Relaxed structures: P21/m Pt6Si5(001) on F-43m BeS(110)

5 cells of Pt6Si5(001) on 6 of BeS(110), with [100] along [1-1-2]; the film is strained by −3.5% and −4.2% in the plane and +3.7% along its normal. The learned potential PET-MAD placed the film on the substrate, for up to three pairs of terminations. DFT then relaxed up to 6 Å on each side of the interface, with the rest of the substrate held and the rest of the film rigid, and the same atoms of each slab alone.

The strained slab of P21/m Pt6Si5(001) alone (60 Pt and 50 Si atoms), relaxed in r2SCAN+rVV10:
110
Lattice="3.4399 4.8647 0 -13.7595 9.7294 0 0 0 28" pbc="T T F"
Si -1.38 1.904 6.816
Si -4.132 3.85 6.816
Si -6.884 5.795 6.816
Si -9.636 7.741 6.816
Si -12.388 9.687 6.816
Si 0.015 3.877 7.273
Si -2.737 5.822 7.273
Si -5.489 7.768 7.273
Si -8.241 9.714 7.273
Si -10.993 11.66 7.273
Pt 2.473 4.434 7.362
Pt -0.279 6.38 7.362
Pt -3.031 8.326 7.362
Pt -5.783 10.272 7.362
Pt -8.535 12.217 7.362
Pt 1.227 2.672 9.091
Pt -1.525 4.618 9.091
Pt -4.277 6.564 9.091
Pt -7.029 8.51 9.091
Pt -9.78 10.456 9.091
Pt -1.481 1.761 9.24
Pt -4.233 3.707 9.24
Pt -6.985 5.653 9.24
Pt -9.737 7.598 9.24
Pt -12.489 9.544 9.24
Si 2.497 4.468 10.014
Si -0.254 6.414 10.014
Si -3.006 8.36 10.014
Si -5.758 10.306 10.014
Si -8.51 12.252 10.014
Si -0.532 3.102 10.919
Si -3.284 5.048 10.919
Si -6.035 6.993 10.919
Si -8.787 8.939 10.919
Si -11.539 10.885 10.919
Pt 1.627 3.235 11.985
Pt -1.125 5.18 11.985
Pt 1.599 6.111 11.967
Pt -3.877 7.126 11.985
Pt -1.153 8.057 11.967
Pt -6.629 9.072 11.985
Pt -3.904 10.003 11.967
Pt -9.381 11.018 11.985
Pt -6.656 11.949 11.967
Pt -9.408 13.895 11.967
Si 0.335 1.405 12.967
Si -2.417 3.351 12.967
Si -5.169 5.296 12.967
Si -7.921 7.242 12.967
Si -10.673 9.188 12.967
Si 0.683 4.829 13.871
Si -2.069 6.775 13.871
Si -4.821 8.721 13.871
Si -7.573 10.667 13.871
Si -10.325 12.613 13.871
Pt -1.444 1.827 14.696
Pt -4.196 3.773 14.696
Pt -6.948 5.719 14.696
Pt -9.7 7.664 14.696
Pt -12.452 9.61 14.696
Pt 1.232 2.691 14.807
Pt -1.52 4.637 14.807
Pt -4.272 6.583 14.807
Pt -7.024 8.529 14.807
Pt -9.776 10.475 14.807
Si -0.166 0.706 16.433
Si -2.918 2.651 16.433
Si -5.67 4.597 16.433
Pt 0.815 5.016 16.427
Si -8.422 6.543 16.433
Pt -1.936 6.962 16.427
Si -11.174 8.489 16.433
Pt -4.688 8.908 16.427
Pt -7.44 10.854 16.427
Pt -10.192 12.8 16.427
Si 1.339 2.836 17.263
Si -1.413 4.782 17.263
Si -4.165 6.728 17.263
Si -6.917 8.673 17.263
Si -9.669 10.619 17.263
Pt 0.27 1.321 18.658
Pt -2.482 3.266 18.658
Pt -5.234 5.212 18.658
Pt -7.986 7.158 18.658
Pt -10.738 9.104 18.658
Si 1.444 5.9 18.944
Si -1.308 7.846 18.944
Si -4.06 9.792 18.944
Si -6.811 11.738 18.944
Si -9.563 13.684 18.944
Pt 0.141 4.06 19.065
Pt -2.611 6.006 19.065
Pt -5.363 7.952 19.065
Pt -8.115 9.897 19.065
Pt -10.867 11.843 19.065
Pt 2.502 4.479 20.626
Pt -0.25 6.425 20.626
Pt -3.002 8.371 20.626
Pt -5.753 10.317 20.626
Pt -8.505 12.262 20.626
Pt -1.056 2.369 21.115
Pt -3.808 4.314 21.115
Pt -6.559 6.26 21.115
Pt -9.311 8.206 21.115
Pt -12.063 10.152 21.115
Si 1.215 2.661 21.202
Si -1.537 4.607 21.202
Si -4.289 6.553 21.202
Si -7.04 8.499 21.202
Si -9.792 10.445 21.202
